Relaxed structures from a DFT study of S on O's site next to a vacancy of O in SiO2 (P3221)

They can include metastable forms and reference structures, such as a clean host or a free molecule. Learned potentials proposed many of the starting structures, and made any amorphous part.

A periodic cell (O94SSi48), relaxed in HSE06:
143
Lattice="-12.2981 4.2602 0 -2.4596 -12.7805 0 7.3788 4.2602 10.8321" pbc="T T T"
Si -6.123 -10.542 0.016
Si -8.526 -6.269 0.01
Si -3.637 -6.253 0.008
O -11.946 -5.993 0.607
O -2.183 -5.998 0.647
O -9.556 -1.797 0.634
O -4.64 -1.744 0.602
O -7.126 2.574 0.639
O -7.07 -6.031 0.651
O -12.025 2.379 0.679
O -4.744 -10.336 0.815
O -2.199 -2.605 1.072
O -12.029 -2.511 1.131
O -4.728 1.727 1.107
O -9.541 1.758 1.095
O -4.619 -6.775 1.174
O -9.522 -6.745 1.185
O -7.088 -2.486 1.158
S -2.122 -11.714 1.323
Si -3.592 -2.172 1.746
Si -10.987 -6.508 1.807
Si -6.065 -6.499 1.821
Si -1.175 -6.523 1.794
Si -8.549 -2.274 1.798
Si -10.966 1.938 1.81
Si -6.145 2.027 1.793
Si -3.894 -10.895 2.079
O -1.705 -7.909 2.422
O -6.688 0.66 2.439
O -11.498 -7.889 2.458
O -6.586 -7.854 2.515
O -9.048 -3.658 2.451
O -11.425 0.535 2.451
O -4.135 -3.442 2.561
O -3.351 -0.892 2.69
O -5.956 -5.33 2.923
O -6.003 3.139 2.949
O -10.941 -5.385 2.964
O -1.074 -5.411 2.961
O -8.5 -1.155 2.956
O 1.453 -1.228 2.994
O -3.624 -9.631 3.055
Si -2.498 0.242 3.459
Si -7.547 -8.51 3.631
Si -2.605 -8.518 3.614
Si -9.993 -4.258 3.612
Si -0.124 -4.274 3.594
Si -5.065 -4.196 3.631
Si -7.584 -0.003 3.602
Si -9.953 4.229 3.615
O -10.911 -3.099 4.248
O -1.024 -3.062 4.154
O -8.504 -7.386 4.267
O -3.487 -7.345 4.266
O -6.065 -3.139 4.312
O -8.535 1.103 4.274
O -3.568 1.128 4.293
O 1.404 1.068 4.32
O -1.502 -0.507 4.514
O -1.637 -9.172 4.724
O -6.626 -0.617 4.744
O -9.078 -4.886 4.781
O 0.748 -4.883 4.805
O -4.115 -4.849 4.758
O -8.986 3.626 4.761
O -4.187 3.628 4.806
Si -1.102 -1.888 5.258
Si -8.556 -6.265 5.424
Si 1.292 -6.263 5.426
Si -3.591 -6.222 5.411
Si -6.12 -1.981 5.429
Si -8.546 2.231 5.426
Si 1.316 2.243 5.418
Si -3.641 2.254 5.442
O -7.088 -6.031 6.04
O 0.315 -1.707 6.004
O -2.15 -5.973 6.081
O -9.564 -1.753 6.094
O -4.665 -1.722 6.053
O -7.081 2.4 6.067
O -2.182 2.513 6.069
O 2.76 2.501 6.078
O -2.168 -2.327 6.383
O -4.612 -6.741 6.544
O 0.292 -6.787 6.575
O -7.108 -2.456 6.605
O 2.737 -2.479 6.593
O -4.617 1.718 6.606
O 0.286 1.797 6.575
O -7.082 6.022 6.599
Si -3.581 -2.221 7.132
Si -6.062 -6.498 7.191
Si -1.154 -6.518 7.224
Si 1.268 -2.226 7.198
Si -6.075 1.952 7.241
Si -1.167 2.023 7.222
Si 3.759 1.999 7.238
Si -8.56 -2.248 7.254
O -3.991 -3.663 7.744
O -1.685 -7.906 7.841
O 0.733 -3.602 7.845
O 3.251 -7.903 7.89
O -6.572 0.59 7.943
O -1.664 0.636 7.866
O 3.236 0.621 7.884
O -4.092 4.903 7.86
O -5.968 -5.331 8.304
O -3.497 -1.163 8.346
O -5.992 3.121 8.345
O -1.062 -5.422 8.402
O 3.802 -5.396 8.421
O 1.333 -1.114 8.365
O -1.112 3.142 8.381
O 3.831 3.12 8.394
Si -4.98 -4.208 8.902
Si 2.322 -8.539 9.045
Si -0.141 -4.261 9.029
Si -2.59 -0.016 9.013
Si 2.277 0.007 9.027
Si -5.04 4.245 8.986
Si -0.164 4.279 9.008
Si -7.553 -0.01 9.075
O -5.836 -2.958 9.45
O -5.984 5.383 9.61
O -1.074 5.453 9.621
O 1.401 -7.395 9.696
O -1.085 -3.147 9.701
O 3.819 -3.104 9.676
O -3.552 1.097 9.667
O 1.341 1.155 9.656
O -4.148 -4.837 10.133
O -4.122 3.608 10.148
O 0.82 -4.888 10.168
O -1.656 -0.637 10.173
O 3.186 -0.624 10.202
O 5.709 3.59 10.192
O 0.748 3.655 10.181
O -6.683 -0.642 10.286
Si -6.002 -2.019 10.756
Si -3.628 2.229 10.813
Si 6.223 2.192 10.804
Si 1.277 2.274 10.816
Si -1.172 6.563 10.783

A periodic cell (O94SSi48, charge +1, net moment 1 μB), relaxed in HSE06:
143
Lattice="-12.2981 4.2602 0 -2.4596 -12.7805 0 7.3788 4.2602 10.8321" pbc="T T T"
Si -6.093 -10.557 0.02
Si -3.554 -6.299 0.005
Si -1.154 -1.968 0.011
Si -5.988 -1.951 0.149
O -2.066 -6.206 0.587
O -12.014 -6.008 0.608
O -7.071 -6.037 0.635
O -7.079 2.413 0.608
O -11.975 2.638 0.559
O -4.63 -10.344 0.653
O -9.479 -1.693 0.656
O -4.577 -1.633 0.859
O -11.9 -2.661 0.974
O -2.16 -11.05 1.144
O -9.554 1.737 1.133
O -9.554 -6.666 1.159
O -4.593 -6.739 1.155
O -2.1 -2.474 1.223
O -4.627 1.713 1.184
O -7.045 -2.462 1.252
Si -1.03 -6.707 1.7
Si -11.019 2.039 1.714
Si -3.603 -10.798 1.805
Si -11.023 -6.483 1.788
Si -6.048 -6.503 1.798
Si -8.52 -2.219 1.848
Si -6.085 1.989 1.808
Si -3.525 -2.225 1.933
O 0.627 -3.611 2.198
O -1.549 -8.064 2.39
O -11.514 -7.888 2.401
O -9.077 -3.612 2.433
O -6.567 -7.871 2.468
O -4.06 -3.626 2.512
O -6.617 0.65 2.523
O -1.635 0.618 2.51
O -3.532 -9.663 2.95
O -0.948 -5.601 2.866
O -10.975 -5.363 2.948
O -5.976 -5.364 2.936
O 1.387 -1.172 2.935
O -6.013 3.166 2.91
O -8.492 -1.113 3.017
O -3.364 -1.201 3.178
Si -0.402 -4.159 3.331
Si -7.556 -8.478 3.586
Si -2.551 -8.543 3.562
Si -5.037 -4.258 3.63
Si -10.033 -4.219 3.583
Si -9.983 4.25 3.553
Si -7.555 0.021 3.672
Si -2.554 0.077 3.706
O -8.507 -7.335 4.201
O -3.445 -7.347 4.159
O -10.974 -3.043 4.176
O 1.369 1.138 4.175
O -5.977 -3.12 4.271
O -8.483 1.145 4.347
O -3.561 1.205 4.257
O -9.062 3.666 4.737
O -1.683 -9.157 4.779
O -4.124 -4.903 4.793
O -9.13 -4.849 4.765
O -6.619 -0.63 4.812
O -4.2 3.684 4.787
O -1.592 -0.311 4.965
S 0.687 -4.325 5.122
Si -3.608 -6.309 5.386
Si -8.578 -6.233 5.38
Si -6.097 -2.014 5.432
Si 1.311 2.226 5.353
Si -3.694 2.307 5.427
Si 1.266 -6.321 5.455
Si -8.571 2.313 5.452
O -7.113 -6.009 6.009
O -2.196 -6.088 6.118
O -9.552 -1.916 6.068
O -4.646 -1.744 6.092
O 2.724 2.433 6.067
O -7.123 2.567 6.106
O -2.252 2.527 6.151
Si -1.235 -0.94 6.369
O -4.674 -6.867 6.463
O 0.281 -1.363 6.473
O 0.245 1.676 6.458
O 0.266 -6.957 6.558
O -7.071 -2.54 6.601
O 2.709 -2.361 6.634
O -4.682 1.764 6.571
O -7.097 6.029 6.554
O -2.173 -2.152 6.806
Si -6.098 -6.54 7.144
Si -1.156 -6.604 7.233
Si -8.532 -2.321 7.24
Si -6.125 2.025 7.246
Si -1.145 1.994 7.158
Si 3.758 1.991 7.223
Si -3.717 -2.187 7.311
Si 1.346 -2.143 7.439
O -1.637 0.35 7.58
O -4.184 4.891 7.835
O -1.713 -7.973 7.891
O -9.014 -3.688 7.927
O -4.091 -3.616 7.899
O -6.637 0.634 7.864
O 3.274 0.618 7.912
O 0.793 -3.54 7.993
O -5.961 -5.407 8.283
O 3.796 -5.407 8.344
O -0.996 -5.456 8.356
O -6.007 3.116 8.426
O 3.801 3.13 8.36
O -3.743 -1.042 8.471
O -0.976 2.899 8.459
O 1.51 -1.149 8.689
Si 2.271 -8.526 9.036
Si -5.053 -4.305 9.009
Si -7.572 -0.016 9.007
Si -2.615 -0.047 9.003
Si -5.076 4.281 9.031
Si -0.143 -4.293 9.067
Si -0.122 4.161 9.077
Si 2.47 0.041 9.183
O -3.25 1.316 9.491
O 1.333 -7.373 9.649
O -5.986 -3.176 9.673
O -1.14 -3.207 9.725
O 3.785 -3.14 9.655
O -1.124 5.263 9.68
O -5.998 5.413 9.703
O 1.559 1.18 9.847
O -4.108 -4.976 10.122
O -6.633 -0.668 10.146
O -1.6 -0.674 10.052
O 0.775 -4.899 10.242
O 5.605 3.635 10.232
O -4.101 3.668 10.168
O 3.476 -0.569 10.276
O 0.836 3.636 10.255
Si -6.089 -2.032 10.806
Si -1.139 -2.035 10.827
Si -3.508 2.306 10.767
Si -1.156 6.433 10.8

A periodic cell (O94SSi48, charge +2), relaxed in HSE06:
143
Lattice="-12.2981 4.2602 0 -2.4596 -12.7805 0 7.3788 4.2602 10.8321" pbc="T T T"
Si -6.073 -10.493 0.021
Si -13.411 -6.278 0.026
Si -3.679 -6.306 0.025
Si -8.535 -6.227 0.046
O -11.794 2.77 0.446
O -4.607 -10.242 0.626
O -2.182 -6.113 0.589
O -9.559 -1.768 0.631
O -4.691 -1.707 0.63
O -6.991 2.456 0.609
O -11.985 -6.035 0.72
O -7.074 -5.992 0.682
O -2.17 -11.051 1.131
S -2.014 -2.96 1.086
O -12 -2.546 1.137
O -9.51 -6.735 1.225
O -4.636 -6.733 1.244
O -7.124 -2.505 1.169
O -4.569 1.721 1.183
O -9.45 1.831 1.165
Si -1.161 -6.565 1.748
Si -10.913 2.167 1.691
Si -3.61 -10.764 1.788
Si -8.579 -2.234 1.818
Si -6.038 1.949 1.809
Si -10.964 -6.52 1.869
Si -6.114 -6.543 1.854
Si -3.864 -2.215 1.889
O 0.679 -3.456 2.22
O -6.639 -7.945 2.438
O -6.567 0.568 2.446
O -1.717 0.63 2.396
O -11.458 -7.906 2.514
O -1.627 -7.891 2.504
O -9.137 -3.564 2.532
O -4.379 -3.594 2.488
O -1.104 -5.323 2.812
Si -0.785 -3.766 2.774
O 1.361 -1.066 2.914
O -3.512 -9.661 2.957
O -8.503 -1.098 2.952
O -3.587 -1.111 2.992
O -5.992 3.043 2.987
O -6.082 -5.482 3.076
O -10.893 -5.415 3.052
Si -7.525 -8.59 3.622
Si -2.596 -8.521 3.63
Si -7.541 0.008 3.604
Si -2.615 0.04 3.597
Si -9.991 4.286 3.636
Si -9.891 -4.35 3.702
Si -5.183 -4.314 3.696
O -1.174 -3.083 4.144
O -3.527 -7.363 4.245
O -3.569 1.143 4.241
O -8.455 1.17 4.231
O 1.348 1.164 4.239
O -8.481 -7.499 4.315
O -6.106 -3.195 4.38
O -8.825 -4.977 4.726
O -4.097 -4.863 4.746
O -10.767 -3.379 4.691
O -1.657 -0.594 4.726
O -1.686 -9.131 4.811
O -6.65 -0.651 4.787
O -9.133 3.627 4.827
O -4.106 3.619 4.782
Si -8.452 -6.365 5.446
Si -3.537 -6.231 5.389
Si -6.085 -1.997 5.448
Si -1.175 -1.992 5.356
Si -8.568 2.244 5.427
Si -3.627 2.231 5.43
Si 1.287 2.255 5.421
O -2.058 -5.991 5.99
O 0.295 -1.851 5.975
O 2.764 2.466 6.04
Si 1.683 -6.923 6.088
O -7.011 -6.161 6.124
O -4.632 -1.737 6.064
O -9.511 -1.481 6.071
O -2.167 2.428 6.063
O -7.122 2.493 6.084
O -2.177 -2.505 6.502
O -4.474 -6.695 6.607
O 2.733 -2.569 6.571
O -4.659 1.707 6.557
O 0.311 1.751 6.597
O -7.065 6.058 6.602
O -7.078 -2.475 6.656
O 0.322 -6.669 6.798
Si -5.936 -6.581 7.247
Si -3.606 -2.258 7.203
Si 1.271 -2.293 7.188
Si -8.489 -2.04 7.209
Si -6.095 1.998 7.218
Si -1.154 1.971 7.227
Si 3.751 1.953 7.197
Si -1.216 -6.459 7.275
O 2.743 -7.66 7.444
O -4.135 -3.648 7.816
O -3.841 4.739 7.832
O -1.723 -7.864 7.858
O 0.729 -3.648 7.87
O -1.635 0.586 7.889
O 3.257 0.604 7.897
O -6.654 0.653 7.924
O 1.337 -1.133 8.309
O 3.773 3.128 8.335
O -5.947 3.17 8.321
O -5.945 -5.445 8.412
O -1.198 -5.339 8.424
O -3.507 -1.167 8.382
O -1.117 3.117 8.36
O 3.874 -5.473 8.547
Si 2.195 -8.461 8.89
Si -4.908 4.232 8.921
Si -5.008 -4.265 9.02
Si -2.596 -0.009 9.035
Si 2.274 -0.035 9.013
Si -0.196 4.26 9.003
Si -0.202 -4.231 9.052
Si -7.505 0.009 9.129
O -5.709 5.579 9.355
O -3.55 1.153 9.623
O 1.381 -7.361 9.677
O 3.749 -3.205 9.74
O -5.94 -3.122 9.677
O -1.094 -3.073 9.707
O 1.356 1.11 9.679
O -1.11 5.404 9.665
O 5.867 3.776 9.822
O -4.034 -4.851 10.163
O 0.742 -4.889 10.186
O 3.19 -0.685 10.172
O -6.525 -0.609 10.239
O -1.702 -0.592 10.245
O -4.179 3.633 10.221
O 0.74 3.623 10.152
Si 6.556 2.464 10.455
Si -3.624 2.235 10.813
Si 1.224 2.245 10.809
Si -1.073 6.542 10.804

A periodic cell (O94SSi48, charge -2), relaxed in HSE06:
143
Lattice="-12.2981 4.2602 0 -2.4596 -12.7805 0 7.3788 4.2602 10.8321" pbc="T T T"
Si -8.537 -6.31 0.011
Si -8.547 2.281 0.04
Si -6.005 -10.651 0.107
O -12.023 -6.099 0.542
O -7.092 -5.985 0.646
O -12.203 2.648 0.574
O -2.167 -6.011 0.705
O -9.565 -1.712 0.657
O -4.714 -1.705 0.746
O -4.589 -10.252 0.771
O -7.133 2.396 0.8
O -4.638 -6.779 1.125
O -7.141 -2.547 1.091
O -2.245 -2.493 1.08
O -9.717 1.841 1.059
O -2.044 -11.059 1.169
O -9.543 -6.759 1.178
O -12.001 -2.489 1.156
O -4.608 1.827 1.293
Si -11.049 -6.513 1.732
Si -11.174 2.134 1.698
Si -3.491 -10.817 1.811
Si -6.081 -6.52 1.78
Si -1.14 -6.512 1.835
Si -8.557 -2.26 1.789
Si -3.638 -2.247 1.809
Si -6.066 2.001 1.93
O -6.63 -7.894 2.41
O -9.082 -3.632 2.435
O 0.656 -3.511 2.389
O -11.513 -7.883 2.454
O -1.645 -7.89 2.486
O -4.159 -3.632 2.451
O -1.597 0.585 2.454
O -6.515 0.616 2.615
O -10.966 -5.38 2.893
O -8.442 -1.132 2.927
O 1.277 -1.029 2.888
O -3.411 -9.734 3.018
O -5.998 -5.424 2.955
O -1.06 -5.397 2.989
O -3.497 -1.157 2.991
O -6.028 3.163 3.056
Si -7.487 -8.497 3.638
Si -2.553 -8.534 3.648
Si -10.025 -4.274 3.585
Si -5.094 -4.26 3.599
Si -0.128 -4.233 3.596
Si -2.548 -0.018 3.603
Si -10.021 4.288 3.581
Si -7.543 -0.031 3.675
O -10.962 -3.138 4.223
O -6.062 -3.148 4.227
O -3.485 1.123 4.243
O -3.534 -7.411 4.269
O -1.097 -3.17 4.323
O -8.507 1.108 4.271
O 1.428 1.188 4.311
O -8.314 -7.346 4.377
O -9.078 -4.912 4.724
O -4.157 -4.891 4.747
O 0.896 -4.862 4.665
O -9.115 3.589 4.717
O -4.017 3.636 4.711
O -1.614 -9.095 4.834
O -1.64 -0.64 4.784
O -6.696 -0.69 4.862
Si -3.66 -6.27 5.409
Si 1.352 -6.256 5.38
Si -8.571 2.247 5.409
Si -3.575 2.251 5.387
Si -8.512 -6.2 5.5
Si -6.209 -2.104 5.46
Si -1.19 -2.032 5.454
Si 1.365 2.301 5.478
O -9.506 -1.817 6.011
O -7.11 2.509 6.034
O -2.233 -5.995 6.086
O -4.736 -1.831 6.064
O 0.251 -1.806 6.128
O -2.137 2.471 6.066
O 2.786 2.558 6.172
O -7.126 -5.845 6.25
O -4.696 -6.751 6.534
O 0.235 -6.664 6.474
O -4.634 1.791 6.505
O -7.21 -2.685 6.551
O -2.247 -2.492 6.575
O 2.736 -2.476 6.59
O 0.33 1.797 6.611
O -7.085 6.017 6.595
Si -1.175 -6.499 7.19
Si -3.699 -2.219 7.226
Si -6.082 2.017 7.182
Si -1.129 2.028 7.239
Si -6.056 -6.411 7.337
Si -8.646 -2.429 7.345
Si 1.29 -2.29 7.259
Si 3.791 1.997 7.322
O 2.601 -7.942 7.627
O 3.22 0.549 7.797
O -6.569 0.647 7.835
O -1.671 -7.885 7.851
O 0.809 -3.677 7.908
O -1.608 0.656 7.917
O -4.132 4.956 7.901
O -4.193 -3.518 8
O 3.704 -5.233 8.141
O -3.588 -0.998 8.267
O -5.978 3.146 8.323
O -1.094 -5.413 8.377
O 1.349 -1.17 8.417
O -1.107 3.181 8.363
O -5.774 -5.414 8.557
O 3.903 2.921 8.613
Si -7.496 -0.117 8.927
Si -2.604 0.015 9.012
Si 2.346 -0.049 9.008
Si -5.09 4.298 9.018
Si -0.143 4.291 9.021
Si -0.092 -4.359 9.058
Si 2.519 -8.664 9.184
Si -5.056 -4.102 9.268
S -7.802 -3.415 9.333
O 1.458 1.1 9.701
O -3.503 1.158 9.689
O -6.058 5.387 9.654
O -1.046 5.424 9.708
O 3.982 -3.261 9.771
O -0.997 -3.236 9.77
O -6.475 -0.918 9.883
O 1.472 -7.701 10.039
O 0.859 -5.092 10.122
O -1.703 -0.721 10.122
O 3.304 -0.725 10.111
O 0.774 3.604 10.15
O -4.162 3.643 10.17
O -3.947 -4.802 10.257
Si -6.07 -2.352 10.597
Si 6 2.412 10.653
Si 3.808 -2.075 10.827
Si 1.294 2.242 10.823
Si -3.628 2.286 10.829

A periodic cell (O94SSi48, charge +1, net moment 1 μB), relaxed in HSE06:
143
Lattice="-12.2981 4.2602 0 -2.4596 -12.7805 0 7.3788 4.2602 10.8321" pbc="T T T"
Si -8.542 -6.226 0.038
Si -6.079 -2.001 -0.001
Si -3.635 -6.256 0.099
O -11.893 2.77 0.408
O -9.563 -1.741 0.619
O -7.039 2.474 0.633
O -4.622 -10.235 0.657
O -2.155 -6.133 0.71
O -12.018 -6.023 0.701
O -7.092 -5.985 0.699
O -4.62 -1.767 0.665
O -2.191 -11.075 1.109
O -11.97 -2.608 1.119
O -7.114 -2.464 1.148
O -4.597 1.67 1.095
O -9.537 1.822 1.108
O -9.538 -6.743 1.192
O -4.642 -6.671 1.283
S -1.998 -3.127 1.301
Si -11.019 2.158 1.631
Si -3.619 -10.792 1.795
Si -1.092 -6.618 1.819
Si -10.99 -6.514 1.839
Si -8.572 -2.225 1.79
Si -6.039 1.921 1.768
Si -6.133 -6.545 1.868
Si -3.821 -2.31 1.946
O 0.668 -3.47 2.261
O -6.621 -7.985 2.394
O -6.583 0.539 2.386
O -1.749 0.618 2.405
O -1.566 -7.981 2.513
O -11.473 -7.899 2.488
O -9.102 -3.585 2.478
O -4.575 -3.579 2.548
Si -0.769 -3.861 2.881
O 1.329 -1.058 2.857
O -3.49 -9.701 2.974
O -0.929 -5.462 2.952
O -10.903 -5.397 3.01
O -3.606 -1.156 3.033
O -8.507 -1.118 2.956
O -5.938 2.982 2.973
O -6.17 -5.535 3.132
Si -7.486 -8.634 3.594
Si -2.567 -8.561 3.634
Si -7.523 -0.011 3.574
Si -2.606 -0.025 3.609
Si -10.013 4.264 3.589
Si -9.879 -4.347 3.652
Si -5.286 -4.351 3.756
O -3.494 -7.379 4.206
O -8.405 1.154 4.234
O 1.35 1.151 4.22
O -8.441 -7.538 4.276
O -1.032 -3.239 4.327
O -3.526 1.067 4.33
O -6.207 -3.282 4.522
O -10.728 -3.324 4.607
O -8.848 -5.014 4.684
O -6.58 -0.666 4.714
O -1.59 -0.682 4.672
O -4.052 3.581 4.744
O -1.688 -9.156 4.846
O -4.163 -4.915 4.761
O -9.141 3.601 4.773
Si -8.441 -6.395 5.401
Si -3.578 -6.281 5.38
Si -1.108 -2.03 5.401
Si -8.543 2.25 5.405
Si 1.304 2.22 5.421
Si -6.081 -1.99 5.463
Si -3.6 2.214 5.458
Si 1.68 -6.823 5.984
O -2.127 -5.987 6.011
O -4.608 -1.761 6.042
O -9.536 -1.347 5.962
O 2.782 2.429 6.027
O -7.009 -6.172 6.09
O 0.335 -1.777 6.056
O -2.149 2.442 6.106
O -7.104 2.535 6.068
O -7.049 6 6.545
O -4.517 -6.824 6.563
O 2.775 -2.556 6.568
O -2.138 -2.467 6.556
O 0.332 1.702 6.592
O -4.658 1.76 6.592
O 0.296 -6.584 6.661
O -7.092 -2.301 6.704
Si -8.546 -1.885 7.143
Si -5.959 -6.611 7.234
Si -1.209 -6.434 7.242
Si 1.332 -2.268 7.225
Si -3.589 -2.243 7.206
Si -1.116 1.964 7.244
Si 3.797 1.964 7.185
Si -6.104 2.053 7.238
O 2.701 -7.52 7.294
O -4.104 -3.634 7.818
O -1.653 -7.847 7.861
O 0.781 -3.632 7.881
O -1.614 0.582 7.896
O 3.308 0.639 7.935
O -6.677 0.7 7.924
O -3.925 4.757 7.878
O 3.86 3.193 8.249
O -5.891 -5.448 8.352
O -1.168 -5.316 8.392
O -3.532 -1.131 8.371
O 1.442 -1.144 8.376
O -1.022 3.106 8.375
O -6.003 3.204 8.36
O 3.754 -5.337 8.497
Si 2.328 -8.396 8.752
Si -4.998 -4.271 8.998
Si -0.17 -4.226 9.041
Si -2.601 0.008 9.03
Si -5.005 4.302 8.99
Si -0.113 4.264 9.013
Si 2.35 -0.008 9.063
Si -7.541 0.056 9.123
O 3.751 -8.822 9.344
O -5.821 5.615 9.42
O 1.494 -7.37 9.634
O -3.532 1.193 9.598
O -5.922 -3.125 9.653
O -1.061 -3.068 9.701
O 1.392 1.118 9.697
O -1.059 5.386 9.666
O 3.774 -3.139 9.796
O -4.027 -4.86 10.139
O 0.758 -4.915 10.166
O -6.577 -0.64 10.197
O -1.718 -0.594 10.239
O 3.272 -0.626 10.235
O 0.845 3.644 10.153
O -4.236 3.647 10.251
Si 6.37 2.652 10.413
Si 1.329 -6.267 10.816
Si -6.061 -2.034 10.831
Si -3.634 2.259 10.805
Si -1.109 6.529 10.802

A periodic cell (O94SSi48, charge +2), relaxed in HSE06:
143
Lattice="-12.2981 4.2602 0 -2.4596 -12.7805 0 7.3788 4.2602 10.8321" pbc="T T T"
Si -6.089 -10.544 0.006
Si -1.166 -1.969 0.024
Si -5.984 -1.952 0.147
O -4.626 -10.325 0.636
O -2.083 -6.211 0.577
O -12.013 -6.011 0.613
O -7.068 -6.024 0.627
O -7.06 2.429 0.59
O -11.98 2.66 0.558
O -9.506 -1.723 0.658
O -4.563 -1.65 0.844
O -11.9 -2.744 0.899
O -2.164 -11.056 1.132
O -4.6 -6.746 1.147
O -9.534 1.789 1.132
O -9.546 -6.659 1.15
O -4.62 1.73 1.176
O -2.076 -2.481 1.26
O -7.04 -2.439 1.267
Si -1.033 -6.807 1.604
Si -10.983 2.138 1.692
Si -3.61 -10.801 1.789
Si -11.012 -6.479 1.783
Si -6.055 -6.504 1.794
Si -8.519 -2.214 1.845
Si -6.079 1.998 1.801
Si -3.522 -2.23 1.935
O -11.64 0.716 2.192
O -1.559 -8.098 2.376
O -11.496 -7.881 2.412
O -6.581 -7.87 2.458
O -9.059 -3.601 2.458
O -4.045 -3.634 2.516
O -1.654 0.612 2.479
O -6.626 0.656 2.506
O -0.828 -5.662 2.776
O -5.973 -5.368 2.934
O -10.969 -5.349 2.94
O 1.39 -1.137 2.95
O -6.019 3.165 2.914
O -3.539 -9.68 2.952
O -8.543 -1.074 2.99
Si 0.158 -4.56 3.247
O -3.369 -1.205 3.18
Si -2.57 -8.556 3.561
Si -7.561 -8.476 3.584
Si -5.037 -4.261 3.625
Si -10.013 -4.234 3.589
Si -9.966 4.283 3.572
Si -7.569 0.035 3.654
Si -2.561 0.083 3.69
O -3.443 -7.335 4.135
O -8.514 -7.332 4.201
O -10.957 -3.032 4.186
O 1.38 1.169 4.178
O -5.981 -3.12 4.256
O -8.503 1.157 4.332
O -3.562 1.209 4.252
O -1.687 -9.135 4.782
O -9.141 -4.852 4.792
O -4.122 -4.9 4.793
O -6.656 -0.642 4.795
O -9.063 3.68 4.757
O -4.2 3.691 4.783
O -1.574 -0.307 4.933
S 0.696 -4.351 5.151
Si -3.615 -6.311 5.377
Si -8.581 -6.248 5.394
Si -6.101 -2.014 5.415
Si -3.694 2.313 5.421
Si 1.314 2.251 5.361
Si 1.294 -6.414 5.531
Si -8.571 2.317 5.452
O -7.116 -6.023 6.018
O -2.186 -6.097 6.093
O -9.548 -1.917 6.118
O -4.652 -1.727 6.069
O -2.249 2.53 6.143
O 2.731 2.465 6.067
O -7.127 2.556 6.109
Si -1.233 -0.932 6.342
O 0.283 -1.369 6.447
O -4.669 -6.872 6.462
O 0.254 1.694 6.466
O 0.249 -6.972 6.597
O -7.062 -2.556 6.592
O 2.692 -2.38 6.616
O -4.68 1.769 6.566
O -7.103 6.013 6.565
O -2.173 -2.152 6.759
Si -6.093 -6.545 7.15
Si -1.195 -6.613 7.249
Si -6.119 2.023 7.246
Si -1.146 1.998 7.154
Si 3.75 1.99 7.227
Si -8.497 -2.345 7.275
Si -3.716 -2.187 7.278
Si 1.338 -2.139 7.432
O -1.625 0.341 7.555
O -1.745 -7.981 7.891
O -9.003 -3.711 7.94
O -4.091 -3.617 7.861
O 0.759 -3.556 7.925
O -6.626 0.63 7.868
O 3.238 0.619 7.901
O -4.17 4.89 7.856
O -1.022 -5.45 8.349
O -5.957 -5.405 8.281
O 3.828 -5.43 8.37
O -6.009 3.118 8.425
O 3.798 3.124 8.369
O -3.728 -1.056 8.45
O -0.991 2.889 8.469
O 1.497 -1.167 8.693
Si 2.265 -8.533 9.047
Si -5.046 -4.293 8.986
Si -0.153 -4.287 9.049
Si -2.602 -0.058 8.971
Si -7.556 -0.016 9.015
Si -5.079 4.279 9.036
Si -0.139 4.148 9.088
Si 2.45 0.038 9.18
O -3.235 1.32 9.425
O 1.334 -7.364 9.638
O 3.78 -3.144 9.641
O -5.974 -3.159 9.654
O -1.13 -3.186 9.703
O -1.132 5.258 9.694
O -5.994 5.411 9.722
O 1.533 1.166 9.854
O -1.6 -0.66 10.047
O -4.091 -4.958 10.098
O 0.781 -4.89 10.21
O -6.618 -0.646 10.168
O -4.121 3.649 10.187
O 3.468 -0.57 10.265
O 0.837 3.633 10.253
O 5.583 3.63 10.255
Si -3.503 2.27 10.714
Si -6.085 -2.03 10.803
Si -1.133 -2.023 10.817
Si 3.8 -2.043 10.82
Si -1.133 6.458 10.781
